Relaxed structures from a DFT study of CH3CHC(C)O adsorbed on Ru(10-15)

They can include metastable forms and reference structures, such as a clean host or a free molecule. Learned potentials proposed many of the starting structures, and made any amorphous part.

A slab (C4H4ORu80), relaxed in rev-vdW-DF2 with the first 40 atoms held:
89
Lattice="12.5651 0 0 -1.1695 10.7792 0 0 0 25" pbc="T T F"
Ru 6.883 0.747 6
Ru 6.591 3.442 6
Ru 6.299 6.136 6
Ru 6.006 8.831 6
Ru 0.308 0.034 6.134
Ru 0.016 2.728 6.134
Ru -0.276 5.423 6.134
Ru -0.569 8.118 6.134
Ru 4.544 1.856 6.803
Ru 4.252 4.551 6.803
Ru 3.96 7.246 6.803
Ru 3.667 9.941 6.803
Ru 10.535 1.143 6.937
Ru 10.242 3.838 6.937
Ru 9.95 6.533 6.937
Ru 9.657 9.227 6.937
Ru 2.498 0.271 7.607
Ru 2.205 2.966 7.607
Ru 1.913 5.661 7.607
Ru 1.621 8.355 7.607
Ru 8.196 2.252 7.741
Ru 7.903 4.947 7.741
Ru 7.611 7.642 7.741
Ru 7.318 10.337 7.741
Ru 0.159 1.381 8.411
Ru -0.134 4.075 8.411
Ru -0.426 6.77 8.411
Ru -0.718 9.465 8.411
Ru 6.149 0.667 8.544
Ru 5.857 3.362 8.544
Ru 5.564 6.057 8.544
Ru 5.272 8.752 8.544
Ru 10.385 2.49 9.214
Ru 10.092 5.185 9.214
Ru 9.8 7.88 9.214
Ru 9.508 10.574 9.214
Ru 3.81 1.777 9.348
Ru 3.518 4.471 9.348
Ru 3.225 7.166 9.348
Ru 2.933 9.861 9.348
Ru 8.343 0.907 10.012
Ru 8.034 3.595 9.997
Ru 7.757 6.298 10.013
Ru 7.471 8.992 10.008
Ru 1.77 0.193 10.115
Ru 1.474 2.889 10.116
Ru 1.181 5.577 10.117
Ru 0.889 8.276 10.114
Ru 6.009 2.024 10.807
Ru 5.717 4.702 10.805
Ru 5.409 7.41 10.796
Ru 5.117 10.091 10.798
Ru 11.708 3.994 10.944
Ru 11.092 9.384 10.934
Ru 11.975 1.305 10.95
Ru 11.388 6.675 10.951
Ru 3.936 0.424 11.644
Ru 3.635 3.118 11.642
Ru 3.346 5.822 11.646
Ru 3.054 8.516 11.638
Ru 9.665 2.362 11.739
Ru 9.352 5.16 11.723
Ru 9.042 7.797 11.736
Ru 8.748 10.496 11.736
Ru 1.579 1.531 12.339
Ru 1.299 4.23 12.342
Ru 1.001 6.923 12.335
Ru 0.701 9.621 12.323
Ru 7.533 0.783 12.477
Ru 6.941 6.242 12.475
Ru 6.681 8.905 12.472
Ru 7.25 3.519 12.602
Ru 11.937 2.645 13.133
Ru 11.617 5.391 13.142
Ru 11.315 8.064 13.089
Ru 11.018 10.698 13.093
Ru 5.319 1.939 13.236
C 9.188 3.731 13.182
Ru 5.024 4.639 13.233
Ru 4.726 7.335 13.233
Ru 4.438 10.023 13.237
C 10.117 3.886 14.316
O 10.775 2.799 14.749
H 9.535 5.877 14.834
C 10.37 5.172 14.921
H -0.463 4.642 16.123
C 11.19 5.252 16.185
H 11.474 6.291 16.401
H 10.606 4.873 17.043

A slab (C4H4ORu80), relaxed in rev-vdW-DF2 with the first 40 atoms held:
89
Lattice="12.5651 0 0 -1.1695 10.7792 0 0 0 25" pbc="T T F"
Ru 6.883 0.747 6
Ru 6.591 3.442 6
Ru 6.299 6.136 6
Ru 6.006 8.831 6
Ru 0.308 0.034 6.134
Ru 0.016 2.728 6.134
Ru -0.276 5.423 6.134
Ru -0.569 8.118 6.134
Ru 4.544 1.856 6.803
Ru 4.252 4.551 6.803
Ru 3.96 7.246 6.803
Ru 3.667 9.941 6.803
Ru 10.535 1.143 6.937
Ru 10.242 3.838 6.937
Ru 9.95 6.533 6.937
Ru 9.657 9.227 6.937
Ru 2.498 0.271 7.607
Ru 2.205 2.966 7.607
Ru 1.913 5.661 7.607
Ru 1.621 8.355 7.607
Ru 8.196 2.252 7.741
Ru 7.903 4.947 7.741
Ru 7.611 7.642 7.741
Ru 7.318 10.337 7.741
Ru 0.159 1.381 8.411
Ru -0.134 4.075 8.411
Ru -0.426 6.77 8.411
Ru -0.718 9.465 8.411
Ru 6.149 0.667 8.544
Ru 5.857 3.362 8.544
Ru 5.564 6.057 8.544
Ru 5.272 8.752 8.544
Ru 10.385 2.49 9.214
Ru 10.092 5.185 9.214
Ru 9.8 7.88 9.214
Ru 9.508 10.574 9.214
Ru 3.81 1.777 9.348
Ru 3.518 4.471 9.348
Ru 3.225 7.166 9.348
Ru 2.933 9.861 9.348
Ru 8.348 0.904 10.007
Ru 8.051 3.598 10.013
Ru 7.741 6.296 9.996
Ru 7.467 8.988 10.014
Ru 1.767 0.191 10.114
Ru 1.476 2.887 10.115
Ru 1.182 5.586 10.119
Ru 0.888 8.272 10.114
Ru 5.994 2.006 10.799
Ru 5.717 4.72 10.804
Ru 5.424 7.398 10.806
Ru 5.116 10.105 10.796
Ru 11.97 1.299 10.937
Ru 11.416 6.692 10.943
Ru 11.098 9.379 10.95
Ru 11.675 4.006 10.953
Ru 3.932 0.429 11.636
Ru 3.644 3.116 11.643
Ru 3.345 5.812 11.639
Ru 9.63 2.408 11.725
Ru 9.366 5.053 11.727
Ru 9.067 7.844 11.741
Ru 3.05 8.513 11.65
Ru 8.749 10.489 11.736
Ru 1.579 1.534 12.323
Ru 1.291 4.229 12.337
Ru 1.012 6.929 12.341
Ru 0.703 9.619 12.337
Ru 7.557 0.819 12.47
Ru 7.24 3.48 12.474
Ru 6.648 8.937 12.477
Ru 6.961 6.207 12.604
Ru 11.907 2.635 13.096
Ru 11.63 5.311 13.15
Ru 11.35 8.062 13.127
Ru 11.012 10.778 13.094
Ru 5.316 1.934 13.237
Ru 5.024 4.632 13.234
C 8.898 6.405 13.2
Ru 4.734 7.331 13.234
Ru 4.434 10.027 13.233
C 9.849 6.476 14.322
H 8.872 3.846 14.58
O 10.251 7.695 14.734
C 10.438 5.313 14.959
C 9.623 4.102 15.344
H 10.263 3.216 15.487
H 11.168 5.617 15.726
H 9.094 4.287 16.296
